Relaxed surfaces of Y2In (Pnma)

Miller indices refer to the conventional cell with roughly a = 6.8 Å, b = 5.1 Å, c = 9.9 Å. A slab's termination, or an adsorbate's site, needn't be the most stable one. Unless it was free, the lattice is the bulk crystal's, which may come from another functional.

A (101) slab (8 In and 16 Y atoms, net moment 7.3 μB), relaxed in r2SCAN:
24
Lattice="5.1137 0 0 0 12.0387 0 0 0 25.4749" pbc="T T F"
In 1.278 1.764 7.968
Y 3.835 4.103 8.022
Y 3.835 7.944 8.626
Y 1.278 10.566 8.552
In 1.278 6.125 8.857
Y 3.835 0.929 9.426
Y 1.278 3.41 10.595
In 3.835 10.174 10.874
Y 3.835 5.595 11.266
Y 1.278 8.298 11.294
Y 1.278 11.946 11.786
In 3.835 2.36 12.269
In 1.278 5.798 13.206
Y 3.835 8.251 13.689
Y 1.278 2.563 14.209
Y 3.835 11.899 14.181
In 1.278 10.022 14.601
Y 3.835 4.748 14.879
Y 1.278 7.229 16.048
In 3.835 2.033 16.618
Y 1.278 0.214 16.848
Y 3.835 9.631 16.922
Y 1.278 4.055 17.453
In 3.835 6.394 17.507

A (013) slab (16 In and 32 Y atoms, net moment 7.1 μB), relaxed in r2SCAN with the first 24 atoms held:
48
Lattice="6.8351 0 0 0 18.2636 0 0 0 24.3843" pbc="T T F"
Y 3.128 6.468 10.425
Y 0.29 15.6 10.425
In 1.985 0.462 10.552
In 1.432 9.594 10.552
Y 1.178 3.576 10.659
Y 2.24 12.707 10.659
Y 5.657 0.72 10.95
Y 4.595 9.852 10.95
In 4.85 3.833 11.058
In 5.403 12.965 11.058
Y 6.546 6.959 11.185
Y 3.707 16.091 11.185
Y 3.128 2.173 13.2
Y 0.29 11.305 13.2
In 1.432 5.299 13.327
In 1.985 14.431 13.327
Y 2.24 8.412 13.434
Y 1.178 17.544 13.434
Y 4.595 5.556 13.725
Y 5.657 14.688 13.725
In 5.403 8.67 13.833
In 4.85 17.801 13.833
Y 6.546 2.664 13.96
Y 3.707 11.795 13.96
Y 0.255 1.786 7.814
In 1.836 4.726 7.847
Y 3.163 10.918 7.814
In 1.581 13.858 7.847
Y 1.287 7.828 7.857
Y 2.131 16.96 7.857
Y 5.438 5.152 8.097
Y 4.814 14.284 8.097
In 4.927 8.258 8.256
In 5.326 17.39 8.256
Y 3.634 2.101 8.467
Y 6.618 11.233 8.467
Y 0.217 7.031 15.918
Y 3.201 16.163 15.918
In 1.509 0.874 16.128
In 1.909 10.005 16.128
Y 2.021 3.98 16.287
Y 1.397 13.112 16.287
Y 4.705 1.304 16.527
In 5.254 4.406 16.537
Y 5.548 10.436 16.527
In 4.999 13.537 16.537
Y 3.672 7.346 16.571
Y 6.581 16.478 16.571

A (210) slab (16 In and 32 Y atoms, net moment 10.9 μB), relaxed in r2SCAN:
48
Lattice="9.9102 0 0 0 12.3011 0 0 0 24.7851" pbc="T T F"
In 6.195 3.749 7.604
In 8.67 9.9 7.604
Y 6.979 0.641 7.725
Y 7.886 6.791 7.725
Y 9.343 3.318 8.023
Y 5.522 9.469 8.023
Y 0.617 0.052 8.407
Y 4.338 6.203 8.407
Y 3.175 2.88 8.485
Y 1.78 9.031 8.485
In 1.141 5.875 8.688
In 3.815 12.026 8.688
Y 7.061 4.665 10.461
Y 7.804 10.816 10.461
In 8.717 1.61 10.568
In 6.148 7.761 10.568
Y 5.6 1.392 10.769
Y 9.265 7.543 10.769
Y 0.745 4.036 11.345
Y 4.21 10.187 11.345
Y 2.094 0.942 11.371
In 3.951 4.104 11.362
Y 2.861 7.092 11.371
In 1.004 10.254 11.362
Y 7.817 2.856 13.414
In 8.907 5.845 13.423
Y 5.7 5.912 13.44
Y 7.049 9.007 13.414
In 5.959 11.995 13.423
Y 9.165 12.063 13.44
Y 4.31 2.406 14.016
Y 0.645 8.556 14.016
In 1.193 2.187 14.217
In 3.762 8.338 14.217
Y 2.106 5.283 14.324
Y 2.849 11.434 14.324
In 6.096 4.073 16.098
In 8.77 10.224 16.098
Y 6.735 0.917 16.3
Y 8.13 7.068 16.3
Y 9.293 3.746 16.378
Y 5.572 9.896 16.378
Y 0.567 0.48 16.762
Y 4.388 6.63 16.762
Y 2.931 3.157 17.06
Y 2.024 9.308 17.06
In 3.715 0.048 17.181
In 1.24 6.199 17.181

A (100) slab (8 In and 16 Y atoms, net moment 7.3 μB), relaxed in r2SCAN with the first 9 atoms held:
24
Lattice="5.1137 0 0 0 9.9102 0 0 0 28.0818" pbc="T T F"
Y 1.278 2.93 11.647
Y 1.278 9.258 12.535
In 1.278 6.082 12.789
In 3.835 1.127 13.342
Y 3.835 4.303 13.597
Y 3.835 7.885 14.485
Y 1.278 2.025 15.064
Y 1.278 5.608 15.952
In 1.278 8.783 16.207
Y 3.835 7.908 7.808
Y 1.278 1.946 8.345
Y 1.278 5.559 9.26
In 1.278 8.749 9.344
In 3.835 3.737 9.582
Y 3.835 0.583 10.271
Y 3.835 6.95 11.063
In 3.835 3.906 16.84
Y 3.835 0.671 16.86
Y 3.835 7.136 17.929
Y 1.278 3.089 18.596
Y 1.278 9.459 19.327
In 1.278 6.233 19.578
In 3.835 1.563 19.809
Y 3.835 4.687 20.368

A (103) slab (16 In and 32 Y atoms, net moment 4.7 μB), relaxed in r2SCAN:
48
Lattice="5.1137 0 0 0 22.7744 0 0 0 26.423" pbc="T T F"
In 3.835 6.537 7.823
Y 3.835 22.158 7.943
Y 1.278 4.251 8.227
Y 3.835 14.93 8.313
In 3.835 2.392 8.623
Y 3.835 9.967 8.801
Y 1.278 12.674 8.771
Y 3.835 18.464 8.987
In 1.278 20.656 9.059
Y 1.278 7.553 9.314
In 1.278 16.152 9.585
Y 1.278 1.049 9.872
Y 3.835 5.136 10.521
In 3.835 12.622 10.604
Y 3.835 21.186 11.317
Y 1.278 10.311 11.378
In 3.835 8.329 11.542
Y 1.278 18.663 11.624
Y 3.835 16.042 11.682
In 1.278 3.947 11.886
Y 3.835 1.913 12.057
Y 1.278 13.759 12.22
In 1.278 22.515 12.842
Y 1.278 7.015 12.9
Y 3.835 11.447 13.523
In 3.835 18.722 13.581
Y 3.835 4.703 14.203
Y 1.278 16.549 14.366
In 3.835 14.515 14.537
Y 1.278 2.42 14.741
Y 3.835 22.574 14.799
In 1.278 10.133 14.881
Y 3.835 8.151 15.045
Y 1.278 20.051 15.106
In 1.278 5.84 15.819
Y 1.278 13.326 15.902
Y 3.835 17.413 16.551
In 3.835 2.311 16.838
Y 3.835 10.909 17.109
Y 1.278 -0.002 17.436
In 3.835 20.581 17.364
Y 1.278 8.495 17.622
Y 3.835 5.788 17.652
In 1.278 16.07 17.8
Y 1.278 3.532 18.11
Y 3.835 14.211 18.196
Y 1.278 19.078 18.48
In 1.278 11.925 18.6

A (102) slab (12 In and 24 Y atoms, net moment 9.5 μB), relaxed in r2SCAN:
36
Lattice="5.1137 0 0 0 16.8845 0 0 0 27.0094" pbc="T T F"
Y 1.278 1.74 7.751
Y 3.835 3.934 7.808
Y 3.835 11.009 8.547
Y 3.835 7.179 9.058
In 3.835 0.87 9.365
In 1.278 4.755 9.401
In 1.278 9.319 9.372
Y 1.278 15.529 9.762
In 3.835 13.711 9.93
Y 1.278 12.186 10.913
Y 1.278 1.79 11.222
Y 3.835 4.266 11.276
Y 1.278 7.068 11.67
Y 3.835 9.502 11.698
Y 3.835 16.205 12.187
Y 3.835 12.706 13.211
In 1.278 14.71 13.313
In 3.835 6.591 13.492
In 1.278 10.293 13.518
In 3.835 2.174 13.697
Y 1.278 4.178 13.798
Y 1.278 0.68 14.822
Y 1.278 7.383 15.312
Y 3.835 9.817 15.339
Y 1.278 12.618 15.733
Y 3.835 15.095 15.787
Y 3.835 4.698 16.096
In 1.278 3.173 17.079
Y 3.835 1.355 17.247
In 3.835 7.566 17.638
In 3.835 12.129 17.609
In 1.278 16.014 17.645
Y 1.278 9.705 17.951
Y 1.278 5.876 18.463
Y 1.278 12.95 19.202
Y 3.835 15.144 19.258

A (001) slab (8 In and 16 Y atoms, net moment 3.6 μB), relaxed in r2SCAN:
24
Lattice="5.1137 0 0 0 6.8351 0 0 0 33.8152" pbc="T T F"
Y 3.835 1.816 7.891
In 3.835 5.145 8.247
Y 1.278 6.827 9.403
Y 1.278 3.436 9.669
In 3.835 1.777 11.043
Y 3.835 5.281 11.319
Y 1.278 1.464 12.75
In 1.278 4.996 13.029
Y 3.835 3.271 14.257
Y 3.835 6.742 14.714
In 1.278 1.587 15.922
Y 1.278 4.865 16.166
Y 3.835 1.97 17.65
In 3.835 5.248 17.893
Y 1.278 0.093 19.101
Y 1.278 3.564 19.558
In 3.835 1.839 20.786
Y 3.835 5.371 21.065
Y 1.278 1.554 22.496
In 1.278 5.058 22.772
Y 3.835 3.399 24.146
Y 3.835 0.008 24.413
In 1.278 1.69 25.568
Y 1.278 5.019 25.925

A (201) slab (16 In and 32 Y atoms, net moment 13 μB), relaxed in r2SCAN:
48
Lattice="5.1137 0 0 0 20.9659 0 0 0 28.0112" pbc="T T F"
In 1.278 7.355 8.232
Y 3.835 9.243 8.172
Y 1.278 4.247 8.343
Y 1.278 12.046 8.553
In 1.278 15.435 8.727
Y 1.278 0.773 8.849
Y 3.835 17.742 9.428
In 3.835 2.816 9.481
Y 3.835 6.155 9.828
Y 3.835 14.245 9.914
In 3.835 11.173 10.643
Y 1.278 9.27 10.699
In 1.278 19.264 10.869
Y 3.835 0.156 11.204
Y 1.278 2.812 11.648
In 1.278 6.101 11.696
Y 1.278 16.227 11.716
Y 1.278 12.636 11.987
Y 3.835 8.385 12.73
Y 3.835 18.084 13.031
In 3.835 14.752 13.076
Y 3.835 4.773 13.209
Y 1.278 20.754 13.812
In 3.835 1.725 13.95
In 1.278 9.872 14.061
Y 3.835 11.809 14.199
Y 1.278 6.824 14.802
In 1.278 17.811 14.935
Y 1.278 14.478 14.981
Y 1.278 3.212 15.281
Y 3.835 19.927 16.025
In 3.835 5.496 16.316
Y 3.835 16.336 16.295
Y 3.835 8.785 16.363
Y 1.278 11.441 16.807
In 3.835 13.299 17.142
Y 3.835 2.328 17.312
In 1.278 0.424 17.368
Y 1.278 18.318 18.097
Y 1.278 5.442 18.183
In 1.278 8.781 18.531
Y 1.278 14.821 18.583
Y 3.835 10.824 19.162
In 3.835 17.128 19.284
Y 3.835 20.517 19.458
Y 3.835 7.35 19.669
Y 1.278 2.354 19.839
In 3.835 4.242 19.779

A (012) slab (12 In and 24 Y atoms, net moment 3.7 μB), relaxed in r2SCAN with the first 14 atoms held:
36
Lattice="6.8351 0 0 0 14.2412 0 0 0 25.8151" pbc="T T F"
In 4.85 14.107 11.048
In 1.985 10.703 11.209
Y 5.657 11.033 11.549
Y 0.29 7.612 11.693
Y 3.707 8.241 12.343
Y 2.24 4.82 12.487
In 5.403 5.151 12.827
In 1.432 1.746 12.988
Y 4.595 2.076 13.329
Y 3.128 12.896 13.472
Y 6.546 13.526 14.122
Y 1.178 10.105 14.266
In 4.85 10.435 14.607
In 1.985 7.03 14.767
In 1.965 0.238 7.863
Y 5.586 0.549 8.066
Y 0.254 11.514 8.299
Y 3.649 11.909 8.816
Y 2.144 8.477 8.909
In 5.336 8.962 9.202
In 1.586 5.453 9.508
Y 4.823 5.868 9.626
Y 3.177 2.472 9.836
Y 6.607 2.953 10.572
Y 1.235 13.789 10.785
Y 5.601 7.349 15.03
Y 0.228 3.943 15.244
Y 3.658 4.424 15.979
Y 2.012 1.029 16.189
In 5.249 1.444 16.307
In 1.499 12.175 16.613
Y 4.691 12.661 16.906
Y 3.186 9.229 16.999
Y 6.581 9.623 17.516
Y 1.249 6.347 17.749
In 4.87 6.659 17.952

A (112) slab (16 In and 32 Y atoms, net moment 10.3 μB), relaxed in r2SCAN:
48
Lattice="8.5363 0 0 -2.4095 12.8559 0 0 0 26.745" pbc="T T F"
Y 0.351 1.56 7.773
In -1.331 8.904 7.996
Y 1.286 11.048 8.044
In 4.228 12.335 8.155
Y 2.864 4.175 8.391
Y 6.108 5.923 8.452
Y 1.125 7.24 8.673
Y 4.075 9.09 9.043
Y 5.627 2.271 9.251
In 2.781 0.901 9.493
In -0.038 4.205 9.531
Y -1.707 11.403 9.736
In 3.863 6.238 10.691
In 1.028 9.56 10.872
Y 3.114 11.965 11.02
Y 6.656 8.183 11.172
Y -0.211 1.564 11.354
Y 2.926 3.195 11.63
Y 6.35 4.606 11.963
Y 0.905 6.222 12.022
Y 0.098 12.465 12.575
In 5.723 11.088 12.671
Y 3.555 8.716 12.77
In 5.451 1.656 12.862
In 0.675 3.561 13.883
Y 0.162 9.357 13.975
In 6.53 6.985 14.074
Y 3.62 5.607 14.17
Y 2.813 11.851 14.723
Y 8.313 0.61 14.782
Y 3.2 2.022 15.115
Y 6.338 3.652 15.391
Y 5.597 9.889 15.573
Y 0.603 6.108 15.725
In 2.689 8.513 15.873
In -0.146 11.834 16.054
Y 5.424 6.67 17.009
In 6.164 1.012 17.214
In 3.346 4.316 17.252
Y 0.5 2.945 17.494
Y -0.357 8.982 17.702
Y 2.592 10.833 18.072
Y 6.145 12.149 18.293
Y 3.262 1.041 18.354
In -0.511 5.738 18.59
Y 2.431 7.025 18.701
In 5.048 9.168 18.749
Y 5.776 3.657 18.972

A (011) slab (12 In and 24 Y atoms, net moment 6.7 μB), relaxed in r2SCAN with the first 16 atoms held:
36
Lattice="6.8351 0 0 0 11.1518 0 0 0 29.3479" pbc="T T F"
Y 3.128 2.386 12.194
Y 0.29 7.962 12.194
Y 6.546 3.19 12.609
Y 3.707 8.766 12.609
Y 2.24 5.57 13.837
Y 1.178 11.145 13.837
In 4.85 0.415 14.055
In 5.403 5.991 14.055
In 1.432 2.816 15.293
In 1.985 8.392 15.293
Y 4.595 3.237 15.511
Y 5.657 8.813 15.511
Y 3.128 0.041 16.739
Y 0.29 5.617 16.739
Y 6.546 0.845 17.154
Y 3.707 6.421 17.154
Y 3.252 4.994 7.943
Y 6.618 5.546 8.229
Y 1.321 2.361 9.249
Y 2.124 8.147 9.294
In 5.326 8.141 9.432
In 4.989 2.898 9.469
Y 5.411 11.12 10.587
In 1.455 5.195 10.79
In 1.873 10.853 10.808
Y 4.571 5.598 11.074
Y 2.264 3.209 18.274
In 4.962 9.106 18.54
In 5.38 3.612 18.558
Y 1.424 8.839 18.761
In 1.509 0.666 19.916
In 1.846 5.908 19.879
Y 4.711 0.66 20.054
Y 5.514 6.446 20.099
Y 0.217 3.261 21.119
Y 3.583 3.813 21.405

A (110) slab (12 In and 24 Y atoms, net moment 10.6 μB), relaxed in r2SCAN:
36
Lattice="8.5363 0 0 0 9.9102 0 0 0 27.2368" pbc="T T F"
Y 5.446 6.821 7.84
Y 6.567 0.681 8.307
In 6.53 3.886 8.538
In 2.605 6.112 8.77
Y 3.09 9.259 8.821
Y 3.661 3.097 9.267
Y 8.349 7.683 9.646
In 0.735 1.003 10.127
Y 0.578 4.2 10.281
In 5.506 8.788 10.71
Y 5.66 5.621 11.026
Y 6.343 2.101 11.412
Y 2.532 7.056 11.742
Y 3.215 0.724 12.192
In 3.456 3.861 12.483
In 8.221 6.064 12.799
Y 8.307 9.252 12.78
Y 0.541 2.982 13.476
Y 5.258 7.937 13.761
In 6.115 1.109 14.438
Y 6.029 4.297 14.457
In 2.344 8.816 14.754
Y 2.584 5.679 15.045
Y 3.268 2.101 15.495
Y 7.993 7.056 15.825
Y 0.14 0.666 16.211
In 0.294 3.833 16.526
Y 5.222 9.155 16.956
In 5.064 5.958 17.109
Y 5.987 2.728 17.591
Y 2.139 8.052 17.969
Y 2.709 4.304 18.416
In 3.195 1.157 18.467
In 7.806 8.841 18.699
Y 7.769 5.636 18.929
Y 0.354 1.866 19.396

A (111) slab (24 In and 48 Y atoms, net moment 14.6 μB), relaxed in r2SCAN:
72
Lattice="11.1518 0 0 -4.6898 16.4158 0 0 0 26.7423" pbc="T T F"
Y 4.952 0.261 8.101
Y 2.571 3.134 8.055
Y -2.354 14.126 8.06
Y 0.235 6.107 8.299
Y 5.537 15.661 8.301
Y 7.958 7.666 8.402
In 7.819 1.007 9.185
In -0.42 8.985 9.229
In 5.314 9.195 9.157
In 1.837 0.482 9.323
Y -0.716 2.884 9.5
Y 3.201 11.648 9.493
Y 5.81 3.497 9.589
Y 7.963 11.079 9.581
In 0.292 13.922 9.771
In 2.968 5.557 9.926
In 8.516 5.286 10.171
In 5.864 13.321 10.17
Y 2.393 8.578 10.902
Y 3.107 14.746 10.926
Y 5.746 6.669 11.088
Y 4.874 0.448 11.309
Y -0.013 11.231 11.39
Y -2.492 14.162 11.46
Y 2.52 2.823 11.55
Y 0.153 5.756 11.593
Y 10.899 0.18 11.68
Y -2.311 8.491 11.772
Y 8.066 2.282 12.018
Y 5.564 10.311 12.053
In 2.78 11.739 12.664
In 5.365 3.604 12.893
In -2.774 11.399 13.118
In -0.274 3.052 13.164
Y 0.682 14.136 13.345
Y 8.125 5.455 13.398
Y 3.256 6.059 13.38
Y 5.551 13.532 13.363
In 2.619 0.124 13.578
In 0.429 8.193 13.624
In 3.441 15.988 13.849
In 6.027 7.853 14.078
Y 5.431 0.894 14.725
Y 3.243 9.28 14.689
Y -0.034 11.101 14.97
Y 2.597 2.996 15.062
Y -2.498 13.835 15.15
Y 10.977 0.353 15.192
Y 0.148 5.43 15.283
Y 8.622 2.728 15.434
Y -2.332 8.361 15.352
Y 3.061 12.922 15.654
Y 5.7 4.846 15.817
Y 6.414 11.014 15.84
In 2.943 6.271 16.573
In 0.291 14.306 16.571
In 5.839 14.035 16.816
In 8.514 5.67 16.972
Y 3.06 0.292 17.243
Y 5.606 7.943 17.25
Y 0.844 8.513 17.161
Y 2.997 16.095 17.153
In 0.508 2.694 17.419
In -1.925 10.606 17.513
In 5.678 2.169 17.557
In 3.493 10.397 17.586
Y 0.849 11.926 18.34
Y 3.27 3.931 18.441
Y -2.58 13.485 18.444
Y 8.545 2.914 18.642
Y 10.925 0.042 18.687
Y 0.009 5.465 18.682
